Relaxed surfaces of TaAu2 (I4/mmm)

Miller indices refer to the conventional cell with roughly a = 2.9 Å, c = 12.1 Å. A slab's termination, or an adsorbate's site, needn't be the most stable one. Unless it was free, the lattice is the bulk crystal's, which may come from another functional.

A (001) slab (6 Au and 3 Ta atoms), relaxed in r2SCAN:
9
Lattice="2.9283 0 0 0 2.9283 0 0 0 31.0163" pbc="T T F"
Au 0 0 7.516
Ta 1.464 1.464 9.441
Au 0 0 11.402
Au 1.464 1.464 13.547
Ta 0 0 15.508
Au 1.464 1.464 17.47
Au 0 0 19.614
Ta 1.464 1.464 21.576
Au 0 0 23.5
